Relaxed crystal structures

Zr8C4N4H (Imm2), no spin, relaxed in r2SCAN:
{"group": "Imm2", "cell": {"a": 6.622, "b": 6.589, "c": 9.324}, "sites": [["Zr", "4d", 0, 0.246, 0], ["Zr", "4d", 0, 0.2528, 0.4968], ["N", "4c", 0.2659, 0, -0.0069], ["N", "4c", 0.2515, 0, 0.4982], ["Zr", "4c", 0.2503, 0, 0.2492], ["Zr", "4c", 0.2528, 0, 0.7493], ["C", "4d", 0, 0.2606, 0.2547], ["C", "4d", 0, 0.2526, 0.751], ["H", "2a", 0, 0, 0.1262]]}

HfZr2CN2 (Immm), relaxed in r2SCAN:
{"group": "Immm", "cell": {"a": 3.256, "b": 9.806, "c": 4.6}, "sites": [["C", "2a", 0, 0, 0], ["N", "4g", 0, 0.3386, 0], ["Hf", "2c", 0.5, 0.5, 0], ["Zr", "4h", 0, 0.3364, 0.5]]}

HfZr2TaC2N2 (Cmmm), relaxed in r2SCAN:
{"group": "Cmmm", "cell": {"a": 9.173, "b": 6.449, "c": 3.221}, "sites": [["Ta", "2a", 0, 0, 0], ["Hf", "2b", 0.5, 0, 0], ["Zr", "4f", 0.25, 0.25, 0.5], ["C", "4j", 0, 0.2436, 0.5], ["N", "4g", 0.2481, 0, 0]]}

Hf2Zr3TaC3N3 (P2/m), relaxed in r2SCAN:
{"group": "P2/m", "cell": {"a": 9.706, "b": 3.238, "c": 5.618, "beta": 125.13}, "sites": [["Ta", "1a", 0, 0, 0], ["Hf", "2m", 0.3316, 0, 0.0002], ["C", "2n", 0.1614, 0.5, -0.0002], ["C", "1e", 0.5, 0.5, 0], ["N", "2m", 0.1643, 0, 0.4951], ["N", "1g", 0.5, 0, 0.5], ["Zr", "1f", 0, 0.5, 0.5], ["Zr", "2n", 0.3317, 0.5, 0.499]]}

Hf2Zr3TaC3N3 (P2/m), relaxed in PBEsol:
{"group": "P2/m", "cell": {"a": 9.644, "b": 3.216, "c": 5.581, "beta": 125.17}, "sites": [["Ta", "1a", 0, 0, 0], ["Hf", "2m", 0.3316, 0, -0.0002], ["C", "2n", 0.1614, 0.5, -0.0003], ["C", "1e", 0.5, 0.5, 0], ["N", "2m", 0.1641, 0, 0.4942], ["N", "1g", 0.5, 0, 0.5], ["Zr", "1f", 0, 0.5, 0.5], ["Zr", "2n", 0.3319, 0.5, 0.4991]]}

HfZr2TiC2N2 (Cmmm), relaxed in PBEsol:
{"group": "Cmmm", "cell": {"a": 9.073, "b": 6.365, "c": 3.187}, "sites": [["Ti", "2a", 0, 0, 0], ["Hf", "2b", 0.5, 0, 0], ["Zr", "4f", 0.25, 0.25, 0.5], ["C", "4j", 0, 0.2414, 0.5], ["N", "4g", 0.2483, 0, 0]]}

Hf3Zr4TaC4N4 (I4/mmm), relaxed in r2SCAN:
{"group": "I4/mmm", "cell": {"a": 6.484, "c": 9.202}, "sites": [["Ta", "2a", 0, 0, 0], ["Hf", "2b", 0, 0, 0.5], ["Hf", "4c", 0, 0.5, 0], ["Zr", "8f", 0.25, 0.25, 0.25], ["C", "8h", 0.2464, 0.2464, 0], ["N", "4e", 0, 0, 0.2482], ["N", "4d", 0, 0.5, 0.25]]}

Hf3Zr4TaC4N4 (R-3m), relaxed in r2SCAN:
{"group": "R-3m", "cell": {"a": 3.249, "c": 63.694}, "sites": [["Ta", "3a", 0, 0, 0], ["C", "6c", 0, 0, 0.6866], ["Hf", "6c", 0, 0, 0.3734], ["N", "6c", 0, 0, 0.0608], ["Zr", "6c", 0, 0, 0.7498], ["C", "6c", 0, 0, 0.437], ["Zr", "6c", 0, 0, 0.1244], ["N", "6c", 0, 0, 0.814], ["Hf", "3b", 0, 0, 0.5]]}

Hf3Zr4TaC4N4 (P63/mmc), relaxed in r2SCAN:
{"group": "P6_3/mmc", "cell": {"a": 3.242, "c": 42.564}, "sites": [["Ta", "2a", 0, 0, 0], ["C", "4f", "1/3", "2/3", 0.0299], ["Hf", "4f", "2/3", "1/3", 0.0598], ["N", "4e", 0, 0, 0.0913], ["Zr", "4f", "1/3", "2/3", 0.1242], ["C", "4f", "2/3", "1/3", 0.1551], ["Zr", "4e", 0, 0, 0.1871], ["N", "4f", "1/3", "2/3", 0.2185], ["Hf", "2d", "2/3", "1/3", 0.25]]}
